Relaxed point defects in PbSbO2I (Cmcm)

Each is one defect in a periodic cell, named by the atoms that it adds and removes. Nearby atoms may have rearranged, and its site needn't be the most stable one. Unless it was free, the lattice is the bulk crystal's, which may come from another functional.

I in place of one Sb atom (I13O24Pb12Sb11, charge -1, atomic moments summing to 0.8 μB), relaxed in r2SCAN:
60
Lattice="0 0 -11.131 8.7035 -6.8801 -5.5655 -8.7035 -6.8801 -5.5655" pbc="T T T"
Pb -0.009 -12.455 -20.919
I -0.009 -10.31 -18.237
O -1.253 -6.874 -16.555
O 1.293 -6.924 -16.611
I 2.882 -10.31 -15.36
Sb -5.767 -7.845 -15.35
Pb -0.017 -12.393 -15.312
I -2.897 -10.234 -15.328
Sb -0.001 -7.869 -15.261
Sb 5.741 -7.849 -15.335
Pb 2.865 -5.506 -15.318
Pb -2.85 -5.483 -15.228
O -7.04 -6.892 -13.961
O 4.478 -6.866 -13.954
O -4.469 -6.928 -13.922
O 7.049 -6.941 -13.921
O 1.25 -6.85 -13.945
O -1.299 -6.949 -13.825
I -0.019 -10.599 -12.578
Pb -2.934 -8.338 -12.59
Pb 2.891 -8.267 -12.469
Sb 0.094 -5.987 -12.461
Sb 5.783 -5.968 -12.532
Sb -5.763 -5.946 -12.538
I -2.878 -3.485 -12.537
I 2.881 -3.468 -12.533
O 1.563 -6.741 -11.338
O 4.544 -6.971 -11.182
O -7.073 -6.898 -11.172
O -4.504 -6.902 -11.162
O -1.149 -7.131 -11.083
O 7.099 -6.897 -11.14
I -3.026 -10.454 -9.768
I 2.945 -10.336 -9.761
Sb 5.802 -7.878 -9.759
Sb -5.79 -7.819 -9.765
I -0.339 -8.369 -9.739
Pb 2.703 -5.552 -9.713
I 0.002 -3.352 -9.737
Pb -2.867 -5.381 -9.573
O 4.527 -6.919 -8.39
O 7.099 -6.899 -8.373
O -7.11 -6.847 -8.395
O -4.544 -6.827 -8.371
O 1.29 -6.731 -8.153
O -1.59 -6.397 -7.965
Pb 2.785 -8.211 -6.985
Pb -2.833 -8.092 -6.959
Sb -5.83 -5.887 -6.979
Sb 5.771 -5.949 -6.998
I 2.912 -3.412 -6.958
Pb 0.004 -1.41 -6.959
Sb 0.001 -5.817 -6.872
I -2.938 -3.397 -6.944
O -7.078 -6.904 -5.606
O 4.475 -6.895 -5.604
O 7.044 -6.894 -5.58
O -4.508 -6.82 -5.58
I 0.009 -3.308 -4.152
Pb -0.009 -1.425 -1.433

I in place of one Sb atom (I13O24Pb12Sb11, charge -3, atomic moments summing to 0.7 μB), loosely relaxed in r2SCAN:
60
Lattice="0 0 -11.131 8.7035 -6.8801 -5.5655 -8.7035 -6.8801 -5.5655" pbc="T T T"
Pb 0.046 -12.426 -20.87
I 0.028 -10.758 -18.007
O -6.985 -6.946 -16.709
O -4.408 -6.862 -16.674
O 4.451 -6.937 -16.727
O 7.032 -6.891 -16.682
O -1.197 -6.895 -16.649
O 1.331 -6.891 -16.638
Pb -0.033 -12.467 -15.293
I -2.866 -10.277 -15.305
I 2.891 -10.249 -15.305
Sb -5.674 -7.858 -15.298
Sb 0.062 -7.875 -15.309
Sb 5.74 -7.861 -15.311
Pb -2.845 -5.51 -15.301
Pb 2.848 -5.546 -15.31
O -1.203 -6.897 -13.961
O 1.325 -6.892 -13.985
O -6.983 -6.902 -13.936
O -4.404 -6.901 -13.879
O 4.455 -6.896 -13.939
O 7.033 -6.934 -13.897
I 0.019 -10.737 -12.613
Sb -0.005 -5.777 -12.551
I -2.926 -3.337 -12.59
Pb 2.72 -8.204 -12.453
Sb -5.745 -5.966 -12.492
Sb 5.74 -5.976 -12.505
I 2.933 -3.421 -12.517
Pb -2.7 -8.111 -12.403
O -1.566 -6.362 -11.438
O 1.335 -6.678 -11.34
O 4.444 -6.945 -11.155
O -7.038 -6.961 -11.147
O -4.486 -6.914 -11.093
O 7.013 -6.936 -11.115
I -3 -10.585 -9.741
I 2.962 -10.453 -9.748
I -0.414 -8.695 -9.701
Sb -5.748 -7.892 -9.736
Sb 5.695 -7.896 -9.746
Pb 2.613 -5.544 -9.741
Pb -2.76 -5.342 -9.745
I 0.006 -3.303 -9.75
O -7.04 -6.923 -8.363
O 4.44 -6.904 -8.38
O -4.49 -6.961 -8.325
O 7.009 -6.976 -8.33
O 1.311 -6.689 -8.156
O -1.585 -6.335 -8.025
Pb -2.693 -8.114 -7.078
Pb 2.723 -8.2 -7.031
Sb -5.743 -5.969 -6.974
Sb 5.736 -5.975 -6.985
I 2.927 -3.418 -6.955
Sb -0.003 -5.773 -6.929
I -2.924 -3.325 -6.895
Pb -0.012 -1.397 -6.935
I 0.002 -3.199 -4.177
Pb -0.009 -1.398 -1.408

Pb in place of one O atom (I12O23Pb13Sb12, charge +2), loosely relaxed in r2SCAN:
60
Lattice="0 0 -11.131 8.7035 -6.8801 -5.5655 -8.7035 -6.8801 -5.5655" pbc="T T T"
Pb -0.077 -12.019 -20.648
I 0.018 -10.278 -18.028
O -1.25 -6.907 -16.689
O 1.312 -6.911 -16.689
Pb 0.014 -12.184 -15.317
I 2.928 -10.18 -15.295
I -2.957 -10.115 -15.307
Sb 0.029 -7.929 -15.344
Sb -5.774 -7.667 -15.274
Sb 5.85 -7.675 -15.286
Pb -2.805 -5.49 -15.317
Pb 2.91 -5.506 -15.312
O -1.25 -7.01 -13.908
O 1.327 -7.031 -13.909
O -4.537 -6.9 -13.853
O 4.563 -6.773 -13.914
O -7.101 -6.724 -13.943
O 7.119 -6.735 -13.826
Pb -0.14 -3.257 -12.665
I -0.019 -10.425 -12.506
Pb -2.966 -8.367 -12.503
Pb 3.055 -8.344 -12.49
Sb 0.049 -6.25 -12.498
Sb -5.791 -5.838 -12.49
I -3.11 -3.569 -12.466
I 2.98 -3.499 -12.524
Sb 5.806 -5.835 -12.448
O -7.081 -6.827 -11.183
O -1.232 -7.059 -11.108
O 1.339 -7.042 -11.106
O 4.586 -6.897 -11.11
O -4.523 -6.794 -11.077
O 7.132 -6.747 -11.052
I -2.926 -10.186 -9.679
I 2.948 -10.247 -9.728
Sb 0.053 -7.961 -9.67
Sb -5.807 -7.722 -9.729
Pb -2.827 -5.535 -9.713
Pb 2.913 -5.519 -9.711
Sb 5.905 -7.709 -9.645
I 0.022 -3.385 -9.57
O -6.994 -6.571 -8.474
O 4.543 -6.764 -8.355
O -1.236 -6.938 -8.345
O 1.329 -6.937 -8.34
O -4.446 -6.816 -8.3
O 7.11 -6.642 -8.242
Sb 0.038 -5.966 -6.963
Sb -5.6 -5.711 -6.974
I -2.887 -3.559 -6.962
I 2.901 -3.423 -7.009
Pb 0.011 -1.224 -6.974
Pb -2.872 -8.252 -6.948
Pb 2.951 -8.24 -6.927
Sb 5.739 -5.725 -6.934
O 4.51 -6.825 -5.578
O -4.444 -6.732 -5.495
O 7.025 -6.509 -5.425
I 0.063 -3.466 -4.522
Pb 0.348 -0.345 -1.005

Pb in place of one O atom (I12O23Pb13Sb12, charge +4), loosely relaxed in r2SCAN:
60
Lattice="0 0 -11.131 8.7035 -6.8801 -5.5655 -8.7035 -6.8801 -5.5655" pbc="T T T"
Pb -0.17 -12.021 -20.491
I 0.002 -10.226 -17.984
O -1.269 -6.908 -16.706
O 1.298 -6.915 -16.693
Pb 0.086 -12.177 -15.418
I 2.971 -10.248 -15.316
I -2.939 -10.072 -15.288
Sb 0.012 -7.871 -15.341
Pb -2.859 -5.508 -15.315
Pb 2.889 -5.492 -15.319
Sb -5.701 -7.909 -15.154
Sb 5.804 -7.694 -15.249
O -7.046 -6.835 -14.008
O -4.464 -6.996 -13.862
O -1.248 -6.889 -13.914
O 1.31 -6.937 -13.902
O 4.546 -6.756 -13.923
O 7.114 -6.79 -13.737
I -3.031 -3.656 -12.571
Pb -0.021 -3.137 -12.583
I 0.005 -10.567 -12.478
Pb -2.904 -8.367 -12.489
Pb 3.023 -8.311 -12.484
Sb 0.054 -6.139 -12.524
Sb -5.748 -5.883 -12.539
I 3.015 -3.548 -12.536
Sb 5.787 -5.858 -12.411
O -7.064 -6.815 -11.187
O -1.188 -6.979 -11.148
O 4.576 -6.979 -11.146
O 1.355 -6.912 -11.142
O -4.498 -6.808 -11.123
O 7.116 -6.72 -10.95
I 2.94 -10.193 -9.759
Sb -5.764 -7.727 -9.757
Pb -2.758 -5.485 -9.79
I -2.873 -10.174 -9.656
Sb 0.109 -7.898 -9.703
Sb 5.88 -7.771 -9.655
Pb 2.931 -5.486 -9.707
I 0.015 -3.424 -9.555
O -1.203 -6.946 -8.364
O 1.363 -6.9 -8.351
O -4.354 -6.759 -8.37
O 4.564 -6.78 -8.394
O -6.918 -6.594 -8.431
O 7.111 -6.795 -8.06
Sb -5.48 -5.595 -7.179
Pb -2.811 -8.269 -7.013
Pb 2.932 -8.275 -6.958
Sb 0.044 -5.953 -6.965
I -2.913 -3.632 -6.966
I 2.905 -3.393 -6.958
Sb 5.654 -5.763 -6.898
Pb 0.041 -1.279 -6.947
Pb -8.56 -6.934 -6.638
O 4.464 -6.885 -5.601
O -4.968 -6.743 -5.541
O 6.934 -6.457 -5.315
I -0.023 -3.54 -4.409

Pb in place of one O atom (I12O23Pb13Sb12, charge -2), loosely relaxed in r2SCAN:
60
Lattice="0 0 -11.131 8.7035 -6.8801 -5.5655 -8.7035 -6.8801 -5.5655" pbc="T T T"
I -0.013 -10.343 -18.025
O -1.273 -7.033 -16.724
O 1.298 -7.017 -16.733
Pb -7.707 -7.58 -16.368
O -4.332 -6.857 -16.422
Pb -0.009 -12.199 -15.358
I -2.891 -10.443 -15.337
I 2.974 -10.163 -15.277
Sb 0.009 -7.937 -15.331
Sb 5.893 -7.708 -15.324
Pb 2.863 -5.583 -15.337
Pb -2.857 -5.38 -15.276
Sb -5.305 -7.972 -14.92
O 4.582 -6.849 -13.978
O -1.26 -6.978 -13.945
O 1.305 -6.98 -13.936
O 7.147 -6.815 -13.801
O -6.652 -6.97 -13.632
O -4.153 -6.441 -13.614
Pb -2.909 -8.247 -12.566
I 2.81 -3.706 -12.561
I -0.032 -10.388 -12.549
Pb 2.957 -8.347 -12.539
Sb 0.001 -6.02 -12.549
Sb 5.813 -5.887 -12.506
I -2.708 -3.336 -12.482
Sb -5.674 -5.756 -12.382
O -1.35 -6.956 -11.165
O 1.217 -7.024 -11.163
O 4.517 -6.927 -11.2
O 7.07 -6.789 -11.058
O -7.185 -6.745 -11.087
O -4.609 -6.856 -10.986
Pb -0.226 -11.969 -9.786
I 2.928 -10.235 -9.763
Sb -0.097 -7.96 -9.771
Pb 2.771 -5.581 -9.771
I -3.152 -10.047 -9.718
Sb 5.772 -7.769 -9.731
Sb -5.94 -7.724 -9.674
I -0.082 -3.816 -9.662
Pb -2.873 -5.545 -9.613
O -7.099 -6.527 -8.48
O 1.207 -7.065 -8.387
O -1.384 -7.014 -8.37
O 4.383 -6.879 -8.438
O -4.589 -6.968 -8.189
O 6.917 -6.749 -8.237
Pb 2.909 -8.372 -6.968
Sb -0.022 -6.061 -6.985
Sb 5.571 -5.807 -6.954
I 2.791 -3.652 -7.028
I -2.848 -3.42 -6.99
Pb 0.152 -1.225 -7.026
Pb -3.009 -8.303 -6.85
Sb -5.835 -5.928 -6.828
O 4.42 -7.012 -5.68
O 6.793 -6.332 -5.364
I 0.091 -3.862 -4.442
Pb -0.114 -1.533 -2.233

Pb in place of one O atom (I12O23Pb13Sb12, charge -4), loosely relaxed in r2SCAN:
60
Lattice="0 0 -11.131 8.7035 -6.8801 -5.5655 -8.7035 -6.8801 -5.5655" pbc="T T T"
Pb -2.857 -8.54 -17.983
I 0.156 -10.424 -17.831
O -1.232 -7.012 -16.771
O 1.308 -6.936 -16.73
O -4.104 -7.132 -16.595
Pb -2.908 -5.528 -15.39
Sb 0.022 -7.88 -15.328
Sb 5.952 -7.666 -15.254
Pb 2.871 -5.565 -15.334
I -2.809 -10.492 -15.243
I 3.047 -9.745 -15.242
Sb -5.476 -8.031 -15.164
Pb 0.169 -12.554 -15.046
O -1.332 -6.898 -13.991
O -4.392 -6.673 -13.961
O 1.233 -6.892 -13.89
O 4.673 -6.753 -13.933
O 7.246 -6.819 -13.731
O -6.79 -7.321 -13.616
Pb -3.005 -8.268 -12.587
I 2.84 -3.682 -12.56
I -0.022 -10.226 -12.517
Pb 2.962 -8.187 -12.478
Sb -5.816 -5.98 -12.488
Sb -0.107 -5.948 -12.543
I -2.964 -3.689 -12.459
Sb 5.917 -5.862 -12.419
O -4.573 -6.992 -11.246
O -1.409 -6.97 -11.19
O 4.504 -6.802 -11.154
O 1.147 -6.877 -11.105
O -7.287 -6.839 -11.133
O 7.035 -6.797 -10.928
I 2.919 -10.164 -9.809
I -3.172 -10.073 -9.832
Sb -0.108 -7.883 -9.765
Pb -0.283 -11.75 -9.709
Pb -3.183 -5.723 -9.716
Pb 2.778 -5.439 -9.733
I -0.064 -3.491 -9.708
Sb -6.175 -7.819 -9.616
Sb 5.687 -7.74 -9.65
O -6.088 -5.876 -9.056
O 1.214 -6.994 -8.362
O -1.355 -6.932 -8.408
O 4.307 -6.754 -8.425
O -4.371 -7.435 -8.2
O 6.805 -6.876 -8.074
Sb -5.159 -5.845 -7.179
Pb 2.912 -8.299 -6.989
Sb -0.036 -6 -7.01
Pb 0.071 -1.402 -6.961
Sb 5.596 -5.769 -6.878
I 2.793 -3.718 -6.944
I -2.807 -3.051 -6.91
O 4.459 -6.982 -5.675
Pb -7.43 -6.821 -5.729
O 6.814 -6.241 -5.242
I 0.059 -3.896 -4.378
Pb -0.108 -1.621 -2.075

Pb in place of one O atom (I12O23Pb13Sb12, charge +3, atomic moments summing to 0.6 μB), loosely relaxed in r2SCAN:
60
Lattice="0 0 -11.131 8.7035 -6.8801 -5.5655 -8.7035 -6.8801 -5.5655" pbc="T T T"
Pb -0.121 -11.995 -20.62
I 0.004 -10.272 -18.009
O -1.276 -6.917 -16.701
O 1.294 -6.921 -16.694
Pb 0.05 -12.155 -15.347
I 2.961 -10.225 -15.311
I -2.968 -10.088 -15.296
Sb 0.015 -7.913 -15.342
Sb 5.818 -7.672 -15.258
Pb -2.839 -5.528 -15.31
Pb 2.883 -5.509 -15.307
Sb -5.692 -7.886 -15.143
O -7.043 -6.806 -14.02
O 1.329 -7.007 -13.917
O -1.249 -6.947 -13.924
O 4.55 -6.754 -13.918
O -4.462 -6.994 -13.84
O 7.116 -6.761 -13.773
I -3.073 -3.636 -12.552
Pb -0.075 -3.134 -12.618
I -0.031 -10.369 -12.506
Pb -2.872 -8.397 -12.479
Pb 3.03 -8.336 -12.475
Sb 0.068 -6.202 -12.513
Sb -5.756 -5.875 -12.525
I 2.992 -3.53 -12.526
Sb 5.798 -5.84 -12.427
O -7.067 -6.818 -11.203
O -1.2 -7.03 -11.12
O 1.368 -6.996 -11.114
O 4.6 -6.952 -11.125
O -4.504 -6.792 -11.1
O 7.142 -6.703 -10.983
Sb -5.779 -7.719 -9.758
Pb -2.777 -5.509 -9.769
I -2.899 -10.174 -9.653
I 2.943 -10.201 -9.748
Sb 0.091 -7.945 -9.687
Pb 2.921 -5.517 -9.717
Sb 5.922 -7.717 -9.637
I 0.011 -3.41 -9.575
O -6.951 -6.587 -8.465
O -1.222 -6.957 -8.353
O 4.583 -6.753 -8.37
O 1.349 -6.917 -8.345
O -4.4 -6.763 -8.338
O 7.152 -6.668 -8.118
Sb -5.559 -5.623 -7.122
Pb -2.844 -8.259 -6.998
Sb 0.032 -5.967 -6.964
I -2.938 -3.65 -6.958
I 2.902 -3.408 -6.974
Pb 0.034 -1.242 -6.966
Pb 2.94 -8.256 -6.94
Sb 5.698 -5.719 -6.9
O 4.479 -6.848 -5.594
O -4.863 -6.751 -5.514
O 6.965 -6.47 -5.356
I -0.02 -3.51 -4.455
Pb 0.219 -0.194 -1.036

Pb in place of one O atom (I12O23Pb13Sb12, charge +1, atomic moments summing to 0.6 μB), loosely relaxed in r2SCAN:
60
Lattice="0 0 -11.131 8.7035 -6.8801 -5.5655 -8.7035 -6.8801 -5.5655" pbc="T T T"
Pb -0.146 -12.04 -20.639
I 0.018 -10.329 -18.01
O -1.227 -6.921 -16.69
O 1.327 -6.917 -16.674
Sb -5.795 -7.663 -15.368
Pb -0.001 -12.223 -15.304
I -2.914 -10.18 -15.28
I 2.933 -10.171 -15.262
Sb 0.036 -7.922 -15.324
Sb 5.803 -7.707 -15.273
Pb -2.801 -5.488 -15.298
Pb 2.895 -5.511 -15.328
O -7.144 -6.748 -13.951
O -1.268 -6.98 -13.924
O 1.313 -6.997 -13.901
O -4.56 -6.838 -13.908
O 4.549 -6.78 -13.904
O 7.113 -6.774 -13.821
Pb -0.02 -3.034 -12.572
I -0.029 -10.285 -12.518
Pb -2.975 -8.336 -12.539
Pb 3.001 -8.331 -12.492
Sb 0.022 -6.182 -12.497
Sb -5.825 -5.849 -12.538
I -3.042 -3.548 -12.468
I 3.03 -3.546 -12.506
Sb 5.81 -5.853 -12.446
O -7.095 -6.839 -11.196
O -1.265 -7.023 -11.105
O 1.316 -6.992 -11.086
O 4.571 -6.884 -11.104
O -4.533 -6.782 -11.101
O 7.132 -6.775 -11.064
I 2.941 -10.279 -9.771
Sb -5.797 -7.719 -9.75
I -2.914 -10.191 -9.727
Sb 0.034 -7.931 -9.68
Sb 5.872 -7.735 -9.661
Pb -2.834 -5.532 -9.718
Pb 2.906 -5.52 -9.693
I 0.035 -3.46 -9.562
O -6.895 -6.518 -8.506
O -4.369 -6.894 -8.309
O -1.235 -6.91 -8.343
O 1.324 -6.942 -8.321
O 4.471 -6.837 -8.338
O 7.017 -6.662 -8.286
Sb -5.447 -5.757 -6.951
I -2.868 -3.507 -6.953
I 2.924 -3.459 -6.979
Pb 0.023 -1.259 -6.98
Pb -2.826 -8.299 -6.928
Pb 2.931 -8.296 -6.929
Sb 0.048 -5.968 -6.945
Sb 5.672 -5.782 -6.93
Pb -8.313 -6.982 -6.589
O 4.431 -6.887 -5.582
O -4.265 -6.815 -5.535
O 6.916 -6.53 -5.39
I 0.062 -3.454 -4.422

Pb in place of one O atom (I12O23Pb13Sb12, charge -1, atomic moments summing to 0.6 μB), loosely relaxed in r2SCAN:
60
Lattice="0 0 -11.131 8.7035 -6.8801 -5.5655 -8.7035 -6.8801 -5.5655" pbc="T T T"
I -0.014 -10.354 -18.053
O -1.266 -6.997 -16.7
O 1.297 -6.97 -16.716
O -4.318 -6.837 -16.453
Pb 0.004 -12.241 -15.352
I -2.847 -10.441 -15.334
I 2.931 -10.187 -15.276
Sb 0.018 -7.917 -15.318
Sb 5.85 -7.706 -15.331
Pb 2.856 -5.558 -15.338
Pb -2.824 -5.346 -15.307
Sb -5.205 -7.933 -14.881
O 4.556 -6.824 -13.982
O -1.246 -6.956 -13.93
O 1.312 -6.949 -13.935
O 7.125 -6.778 -13.845
O -6.655 -6.937 -13.662
O -4.161 -6.443 -13.649
I -0.03 -10.395 -12.537
Pb 2.936 -8.35 -12.537
Pb -2.863 -8.237 -12.534
Sb 0.012 -5.998 -12.539
Sb 5.8 -5.876 -12.51
I 2.797 -3.571 -12.529
I -2.8 -3.376 -12.463
Sb -5.675 -5.754 -12.379
O 1.233 -7 -11.16
O -1.33 -6.941 -11.156
O 4.502 -6.919 -11.207
O -7.157 -6.779 -11.091
O 7.067 -6.804 -11.089
O -4.583 -6.87 -11.009
Pb 1.024 -0.829 -10.679
Pb -0.285 -11.982 -9.769
I 2.921 -10.252 -9.768
Sb -0.071 -7.927 -9.757
Sb 5.749 -7.778 -9.767
Pb 2.786 -5.551 -9.769
I -3.077 -10.13 -9.713
Sb -5.914 -7.793 -9.712
I -0.109 -3.861 -9.663
Pb -2.9 -5.543 -9.608
O -7.165 -6.728 -8.466
O 1.222 -7.023 -8.372
O 4.395 -6.884 -8.438
O -1.365 -6.998 -8.348
O 6.938 -6.776 -8.289
O -4.612 -7 -8.199
Pb 2.902 -8.358 -6.97
Sb -0.022 -6.03 -6.974
Sb 5.592 -5.813 -6.982
I 2.814 -3.634 -7.045
I -2.898 -3.443 -7.01
Pb 0.156 -1.22 -7.044
Pb -2.973 -8.306 -6.841
Sb -5.87 -6.026 -6.84
O 4.405 -6.964 -5.671
O 6.825 -6.402 -5.416
I 0.093 -3.649 -4.472
Pb -0.208 -1.566 -2.118

Pb in place of one O atom (I12O23Pb13Sb12, charge -3, atomic moments summing to 0.5 μB), loosely relaxed in r2SCAN:
60
Lattice="0 0 -11.131 8.7035 -6.8801 -5.5655 -8.7035 -6.8801 -5.5655" pbc="T T T"
I 0.113 -10.447 -17.831
O -1.222 -7.003 -16.765
O 1.323 -6.952 -16.736
O -4.161 -7.055 -16.576
Pb -2.894 -5.499 -15.352
I -2.809 -10.463 -15.255
I 3.064 -9.803 -15.262
Sb 0.04 -7.894 -15.335
Sb 5.939 -7.684 -15.27
Pb 2.888 -5.569 -15.332
Pb 0.074 -12.513 -15.113
Sb -5.462 -8.021 -15.136
O -1.301 -6.926 -13.968
O 1.268 -6.91 -13.901
O 4.65 -6.798 -13.94
O -4.367 -6.676 -13.875
O 7.22 -6.847 -13.739
O -6.812 -7.252 -13.644
Pb -2.941 -8.279 -12.603
Sb -0.062 -5.956 -12.554
I 2.864 -3.662 -12.561
I -0.018 -10.264 -12.527
Pb 2.953 -8.245 -12.505
Sb -5.834 -5.955 -12.487
I -2.958 -3.661 -12.482
Sb 5.887 -5.887 -12.443
O -1.393 -6.936 -11.166
O 4.479 -6.837 -11.173
O -4.626 -6.973 -11.133
O -7.254 -6.867 -11.118
O 1.17 -6.909 -11.126
O 7.007 -6.833 -10.954
I 2.912 -10.22 -9.802
I -3.178 -10.021 -9.806
Sb -0.076 -7.894 -9.764
Pb 2.785 -5.452 -9.755
Pb -0.267 -11.808 -9.726
Sb 5.652 -7.766 -9.668
Sb -5.921 -7.682 -9.671
Pb -2.913 -5.594 -9.682
I -0.065 -3.544 -9.726
O -6.29 -5.868 -8.951
O 1.23 -7.003 -8.373
O -1.327 -6.921 -8.405
O 4.287 -6.773 -8.445
O -4.289 -7.163 -8.243
O 6.77 -6.903 -8.073
Sb -5.336 -5.786 -7.086
Pb 2.907 -8.329 -6.993
Sb 0.005 -5.996 -6.996
Pb 0.074 -1.401 -6.952
Sb 5.561 -5.781 -6.887
I 2.797 -3.665 -6.945
I -2.775 -3.199 -6.942
Pb -2.876 -8.446 -6.85
Pb -7.508 -6.985 -5.69
O 4.439 -7.006 -5.689
O 6.766 -6.224 -5.24
I 0.084 -3.915 -4.389
Pb -0.195 -1.655 -2.131

Pb in place of one I atom (I11O24Pb13Sb12, charge +1), relaxed in r2SCAN:
60
Lattice="0 0 -11.131 8.7035 -6.8801 -5.5655 -8.7035 -6.8801 -5.5655" pbc="T T T"
Pb -0.002 -12.223 -20.869
I -0.005 -10.41 -18.102
O -1.294 -7.004 -16.712
O 1.283 -6.97 -16.688
Pb -0.001 -12.226 -15.312
I 2.998 -10.265 -15.319
I -2.998 -10.248 -15.311
Sb 0.002 -7.961 -15.319
Sb -5.8 -7.684 -15.312
Sb 5.807 -7.687 -15.316
Pb -2.806 -5.531 -15.316
Pb 2.807 -5.528 -15.316
O -1.286 -6.988 -13.944
O 1.291 -7.016 -13.922
O -4.462 -6.82 -13.903
O 4.456 -6.793 -13.93
O -7.03 -6.672 -13.924
O 7.025 -6.695 -13.898
Pb -2.948 -8.36 -12.572
Pb 2.955 -8.364 -12.575
I 0.001 -10.411 -12.524
Sb 0.006 -6.112 -12.492
Sb -5.729 -5.837 -12.501
Sb 5.719 -5.838 -12.5
I 2.529 -3.49 -12.257
I -2.522 -3.484 -12.238
O -1.282 -7.126 -11.158
O 4.537 -6.963 -11.169
O -7.079 -6.765 -11.154
O 1.286 -7.113 -11.14
O -4.535 -6.925 -11.128
O 7.076 -6.736 -11.126
I -3.093 -10.242 -9.752
Pb -2.849 -5.719 -9.753
Pb 0.018 -3.434 -9.805
I 3.092 -10.233 -9.736
Sb -0.002 -8.077 -9.748
Sb -5.876 -7.792 -9.739
Sb 5.877 -7.803 -9.748
Pb 2.841 -5.72 -9.739
O -1.285 -7.102 -8.362
O 4.527 -6.931 -8.356
O 7.065 -6.753 -8.352
O -7.062 -6.698 -8.382
O 1.279 -7.119 -8.338
O -4.528 -6.955 -8.317
I -2.56 -3.489 -7.228
I 2.556 -3.492 -7.237
Sb -0.007 -6.094 -7.011
Sb -5.707 -5.825 -6.993
Sb 5.721 -5.829 -6.996
Pb -0.005 -1.154 -6.964
Pb -2.942 -8.355 -6.915
Pb 2.945 -8.352 -6.925
O -4.443 -6.79 -5.555
O 4.458 -6.813 -5.584
O -7.011 -6.693 -5.604
O 7.03 -6.671 -5.58
I 0 -3.271 -4.19
Pb 0.012 -1.133 -1.378

Pb in place of one I atom (I11O24Pb13Sb12, charge +3), loosely relaxed in r2SCAN:
60
Lattice="0 0 -11.131 8.7035 -6.8801 -5.5655 -8.7035 -6.8801 -5.5655" pbc="T T T"
Pb -0.132 -12.174 -20.881
I -0.072 -10.392 -18.089
O 1.263 -6.963 -16.689
O 4.457 -6.917 -16.695
Pb -0.064 -12.221 -15.315
I 2.921 -10.292 -15.309
I -3.003 -10.229 -15.315
Sb -0.057 -7.903 -15.318
Sb 5.779 -7.816 -15.315
Sb -5.879 -7.46 -15.31
Pb 2.839 -5.635 -15.308
Pb -2.823 -5.405 -15.321
O 1.261 -7.004 -13.903
O -1.296 -6.872 -13.943
O 4.465 -6.908 -13.936
O -4.565 -6.8 -13.917
O 7.028 -6.822 -13.911
O -7.126 -6.613 -13.938
Pb 2.88 -8.451 -12.581
Pb -2.914 -8.274 -12.559
I -0.069 -10.392 -12.548
Sb 0.014 -6.04 -12.511
Sb 5.736 -5.946 -12.53
Sb -5.817 -5.791 -12.476
I -2.726 -3.522 -12.429
I 2.77 -3.469 -12.348
O -1.269 -7.004 -11.165
O -7.125 -6.804 -11.165
O 4.543 -7.053 -11.132
O 1.29 -7.037 -11.113
O 7.09 -6.875 -11.149
O -4.561 -6.822 -11.117
I -3.097 -10.245 -9.759
Sb -0.029 -7.998 -9.753
I 2.977 -10.236 -9.745
Sb 5.885 -7.957 -9.744
Sb -5.848 -7.774 -9.747
Pb 3.003 -5.951 -9.745
Pb -2.933 -5.575 -9.749
Pb 1.28 -3.174 -9.715
O 4.542 -7.053 -8.361
O -1.262 -6.97 -8.377
O 7.088 -6.883 -8.351
O -7.121 -6.769 -8.358
O 1.298 -7.082 -8.348
O -4.553 -6.851 -8.348
I -2.719 -3.527 -7.069
I 2.793 -3.47 -7.114
Sb 0.023 -6.043 -6.995
Sb 5.73 -5.946 -6.968
Sb -5.81 -5.795 -7.018
Pb 2.884 -8.455 -6.914
Pb -2.911 -8.278 -6.948
Pb -0.062 -1.224 -6.849
O -1.295 -6.904 -5.604
O 7.022 -6.802 -5.575
O -7.12 -6.655 -5.589
O -4.56 -6.78 -5.55
I 0.053 -3.266 -4.183
Pb -0.053 -1.221 -1.521

Pb in place of one I atom (I11O24Pb13Sb12, charge -1, atomic moments summing to 1 μB), loosely relaxed in r2SCAN:
60
Lattice="0 0 -11.131 8.7035 -6.8801 -5.5655 -8.7035 -6.8801 -5.5655" pbc="T T T"
Pb 0.001 -12.325 -20.877
I -0.007 -10.407 -18.082
Pb -0.005 -12.407 -15.31
I -2.93 -10.22 -15.302
I 2.934 -10.23 -15.321
Sb -5.844 -7.819 -15.314
Sb 0.008 -7.833 -15.315
Sb 5.869 -7.827 -15.316
Pb -2.893 -5.505 -15.315
Pb 2.9 -5.506 -15.313
O -4.517 -6.899 -13.895
O -1.277 -6.866 -13.942
O 1.292 -6.902 -13.903
O 4.519 -6.875 -13.932
O -7.074 -6.804 -13.94
O 7.08 -6.833 -13.902
I -0.01 -10.41 -12.548
Pb -2.928 -8.282 -12.531
Pb 2.934 -8.283 -12.539
Sb -5.772 -5.903 -12.515
Sb 0.007 -5.948 -12.498
Sb 5.763 -5.907 -12.515
I -2.869 -3.522 -12.525
I 2.867 -3.52 -12.539
O -1.28 -6.966 -11.167
O -7.053 -6.868 -11.163
O 4.494 -6.912 -11.173
O -4.498 -6.874 -11.131
O 1.28 -6.94 -11.129
O 7.041 -6.827 -11.117
Pb -2.748 -5.437 -9.757
Pb -0.005 -3.369 -9.754
I -2.922 -10.238 -9.739
I 2.922 -10.24 -9.741
Sb -0.005 -7.904 -9.747
Sb -5.794 -7.811 -9.745
Sb 5.781 -7.817 -9.749
Pb 2.751 -5.45 -9.732
O -1.286 -6.928 -8.371
O 4.477 -6.879 -8.359
O 7.03 -6.852 -8.354
O -7.042 -6.791 -8.403
O 1.275 -6.976 -8.326
O -4.5 -6.923 -8.309
Pb 0.001 -1.409 -7.102
Pb -2.919 -8.28 -6.951
Pb 2.931 -8.283 -6.962
Sb -5.757 -5.9 -6.988
Sb -0.001 -5.942 -7.002
Sb 5.766 -5.903 -6.984
I -2.872 -3.525 -6.962
I 2.863 -3.518 -6.971
O -4.502 -6.865 -5.554
O -1.281 -6.903 -5.593
O 1.29 -6.857 -5.554
O 4.529 -6.906 -5.593
O -7.059 -6.847 -5.605
O 7.085 -6.8 -5.569
I 0.003 -3.399 -4.192
Pb 0.003 -1.417 -1.235
